Relaxed structures: P-3m1 MgCl2(0001) on Immm Rb2PtS2(011)

4 cells of MgCl2(0001) on 2 of Rb2PtS2(011), with [11-20] along [100]; the film is strained by +0.7% and −2.6% in the plane and +1.1% along its normal. The learned potential PET-MAD placed the film on the substrate, for up to three pairs of terminations. DFT then relaxed up to 6 Å on each side of the interface, with the rest of the substrate held and the rest of the film rigid, and the same atoms of each slab alone.

The interface (32 Cl, 16 Mg, 8 Pt, 16 Rb and 16 S atoms), relaxed in r2SCAN+rVV10:
88
Lattice="3.6415 0 0 0 12.191 0 0 0 57.6" pbc="T T F"
Rb 3.639 1.667 6.646
Rb 1.818 7.762 6.646
S 1.816 4.385 7.151
S 3.636 10.48 7.151
Pt 3.635 5.28 8.383
Pt 1.815 11.375 8.383
S 3.635 0.124 9.591
S 1.815 6.22 9.591
Rb 1.817 2.886 10.209
Rb 3.638 8.981 10.209
Rb 0 5.963 12.412
Rb 1.821 12.058 12.412
S 0 2.629 12.983
S 1.821 8.725 12.983
Pt 1.821 3.538 14.21
Pt 0 9.634 14.21
S 0 4.448 15.436
S 1.821 10.543 15.436
Rb 0 1.114 16.008
Rb 1.821 7.21 16.008
Rb 1.821 4.194 18.245
Rb 0 10.289 18.245
S 1.821 0.86 18.816
S 0 6.955 18.816
Pt 0 1.769 20.043
Pt 1.821 7.865 20.043
S 1.821 2.679 21.269
S 0 8.774 21.269
Rb 0 5.441 21.841
Rb 1.821 11.536 21.841
Rb 0.001 2.418 24.062
Rb 1.823 8.523 24.059
S 1.824 5.207 24.634
S 0.002 11.302 24.67
Pt 1.822 0.034 25.902
Pt 0.003 6.121 25.868
S 0.001 0.932 27.141
S 1.824 7.002 27.119
Rb 1.825 3.664 27.548
Rb 0.003 9.723 27.563
Cl 3.571 5.234 30.537
Cl 1.749 2.199 30.634
Cl 1.748 8.363 30.613
Cl 3.568 11.356 30.655
Mg 1.75 6.269 31.905
Mg 1.749 0.172 32.033
Mg 3.57 3.225 32.004
Mg 3.569 9.329 32.05
Cl 3.57 7.244 33.33
Cl 3.57 1.193 33.404
Cl 1.75 4.259 33.352
Cl 1.748 10.328 33.432
Cl 1.749 2.154 36.482
Cl 3.57 5.202 36.482
Cl 1.749 8.25 36.482
Cl 3.57 11.297 36.482
Mg 1.749 0.112 37.862
Mg 3.57 3.16 37.862
Mg 1.749 6.207 37.862
Mg 3.57 9.255 37.862
Cl 3.57 1.118 39.24
Cl 1.749 4.166 39.24
Cl 3.57 7.214 39.24
Cl 1.749 10.261 39.24
Cl 1.749 2.154 42.388
Cl 3.57 5.202 42.388
Cl 1.749 8.25 42.388
Cl 3.57 11.297 42.388
Mg 1.749 0.112 43.768
Mg 3.57 3.16 43.768
Mg 1.749 6.207 43.768
Mg 3.57 9.255 43.768
Cl 3.57 1.118 45.147
Cl 1.749 4.166 45.147
Cl 3.57 7.214 45.147
Cl 1.749 10.261 45.147
Cl 1.744 2.093 48.226
Cl 3.565 5.141 48.226
Cl 1.744 8.188 48.226
Cl 3.565 11.236 48.226
Mg 1.743 0.05 49.603
Mg 3.563 3.098 49.603
Mg 1.743 6.146 49.603
Mg 3.563 9.194 49.603
Cl 3.564 1.059 50.989
Cl 1.744 4.107 50.989
Cl 3.564 7.155 50.989
Cl 1.744 10.202 50.989

The strained slab of P-3m1 MgCl2(0001) alone (32 Cl and 16 Mg atoms), relaxed in r2SCAN+rVV10:
48
Lattice="3.6415 0 0 0 12.191 0 0 0 33.6" pbc="T T F"
Cl 1.747 2.244 6.619
Cl 3.568 5.291 6.618
Cl 1.747 8.34 6.619
Cl 3.568 11.387 6.619
Mg 1.746 0.205 8.007
Mg 3.567 3.253 8.008
Mg 1.746 6.3 8.006
Mg 3.567 9.348 8.008
Cl 3.568 1.209 9.385
Cl 1.748 4.258 9.386
Cl 3.568 7.305 9.385
Cl 1.747 10.354 9.386
Cl 1.752 2.165 12.474
Cl 3.573 5.212 12.474
Cl 1.752 8.26 12.474
Cl 3.573 11.308 12.474
Mg 1.752 0.123 13.854
Mg 3.573 3.17 13.854
Mg 1.752 6.218 13.854
Mg 3.573 9.266 13.854
Cl 3.573 1.129 15.233
Cl 1.752 4.177 15.233
Cl 3.573 7.224 15.233
Cl 1.752 10.272 15.233
Cl 1.752 2.165 18.381
Cl 3.573 5.212 18.381
Cl 1.752 8.26 18.381
Cl 3.573 11.308 18.381
Mg 1.752 0.123 19.761
Mg 3.573 3.17 19.761
Mg 1.752 6.218 19.761
Mg 3.573 9.266 19.761
Cl 3.573 1.129 21.139
Cl 1.752 4.177 21.139
Cl 3.573 7.224 21.139
Cl 1.752 10.272 21.139
Cl 1.747 2.103 24.218
Cl 3.568 5.151 24.218
Cl 1.747 8.199 24.218
Cl 3.568 11.247 24.218
Mg 1.746 0.061 25.595
Mg 3.566 3.109 25.595
Mg 1.746 6.157 25.595
Mg 3.566 9.204 25.595
Cl 3.567 1.07 26.982
Cl 1.747 4.117 26.982
Cl 3.567 7.165 26.982
Cl 1.747 10.213 26.982
